Relaxed crystal structures

Al(C2N3)(CN2) (Cmcm), relaxed in r2SCAN+rVV10:
{"group": "Cmcm", "cell": {"a": 3.08, "b": 13.367, "c": 9.965}, "sites": [["Al", "4a", 0, 0, 0], ["C", "4c", 0, 0.4779, 0.25], ["C", "8f", 0, 0.1933, 0.1418], ["N", "4c", 0, 0.2459, 0.25], ["N", "8f", 0, 0.1432, 0.046], ["N", "8f", 0, 0.4791, 0.1277]]}

Al(C2N3)(CN2) (Pmma), relaxed in r2SCAN+rVV10:
{"group": "Pmma", "cell": {"a": 8.667, "b": 7.327, "c": 5.008}, "sites": [["Al", "2e", 0.25, 0, 0.3915], ["C", "2a", 0, 0, 0], ["N", "4i", 0.0774, 0, 0.2009], ["N", "4k", 0.25, 0.2022, 0.6201], ["C", "4k", 0.25, 0.3467, 0.7158], ["N", "2f", 0.25, 0.5, 0.8382]]}

Al(C2N3)(CN2) (Pmmn), relaxed in r2SCAN+rVV10:
{"group": "Pmmn", "origin": 2, "cell": {"a": 12.147, "b": 3.278, "c": 8.576}, "sites": [["Al", "4f", 0.3919, 0.25, 0.9065], ["N", "2a", 0.25, 0.25, 0.3623], ["C", "2a", 0.25, 0.25, 0.2021], ["C", "2a", 0.25, 0.25, 0.6725], ["N", "2a", 0.25, 0.25, 0.8257], ["N", "4f", 0.3469, 0.25, 0.1275], ["C", "4f", 0.4447, 0.25, 0.2158], ["N", "4f", 0.5368, 0.25, 0.1283], ["N", "4f", 0.4458, 0.25, 0.3687], ["C", "4f", 0.3513, 0.25, 0.447], ["N", "4f", 0.349, 0.25, 0.5985]]}

Al(C2N3)(CN2) (Pnma), relaxed in r2SCAN+rVV10:
{"group": "Pnma", "cell": {"a": 8.143, "b": 3.262, "c": 12.907}, "sites": [["Al", "4c", 0.1252, 0.25, 0.1061], ["C", "4c", 0.8218, 0.25, 0.2334], ["C", "4c", 0.5575, 0.25, 0.1615], ["C", "4c", 0.7805, 0.25, 0.0546], ["N", "4c", 0.8888, 0.25, 0.1384], ["N", "4c", 0.6565, 0.25, 0.2464], ["N", "4c", 0.6189, 0.25, 0.0657], ["N", "4c", 0.894, 0.25, 0.3266], ["N", "4c", 0.8524, 0.25, 0.9602]]}

Al(C2N3)(CN2) (Pmmn), relaxed in r2SCAN+rVV10:
{"group": "Pmmn", "origin": 2, "cell": {"a": 4.748, "b": 3.323, "c": 11.257}, "sites": [["Al", "2b", 0.75, 0.25, 0.0665], ["N", "2a", 0.25, 0.25, 0.0128], ["C", "2a", 0.25, 0.25, 0.1359], ["N", "4f", 0.4926, 0.25, 0.1908], ["C", "4f", 0.4994, 0.25, 0.3165], ["N", "2a", 0.25, 0.25, 0.375], ["N", "2b", 0.75, 0.25, 0.3725]]}

Al(C2N3)(CN2) (P21/c), relaxed in r2SCAN+rVV10:
{"group": "P2_1/c", "cell": {"a": 3.256, "b": 12.934, "c": 8.135, "beta": 98.87}, "sites": [["Al", "4e", 0.2413, 0.1066, 0.3715], ["C", "4e", 0.2249, 0.162, 0.9387], ["C", "4e", 0.252, 0.2331, 0.6759], ["C", "4e", 0.2622, 0.055, 0.7188], ["N", "4e", 0.2088, 0.0667, 0.8763], ["N", "4e", 0.215, 0.1745, 0.1016], ["N", "4e", 0.2466, 0.2465, 0.841], ["N", "4e", 0.269, 0.5395, 0.1499], ["N", "4e", 0.2907, 0.1385, 0.6119]]}

Al(C2N3)(CN2) (P212121), relaxed in r2SCAN+rVV10:
{"group": "P2_12_12_1", "cell": {"a": 8.138, "b": 3.261, "c": 12.901}, "sites": [["Al", "4a", 0.1256, 0.2209, 0.8564], ["C", "4a", 0.8218, 0.2581, 0.9832], ["C", "4a", 0.5574, 0.2294, 0.9116], ["C", "4a", 0.7805, 0.2203, 0.8046], ["N", "4a", 0.8889, 0.2329, 0.8884], ["N", "4a", 0.6564, 0.2655, 0.9961], ["N", "4a", 0.6188, 0.206, 0.8159], ["N", "4a", 0.8939, 0.2799, 0.0763], ["N", "4a", 0.8522, 0.2206, 0.7102]]}
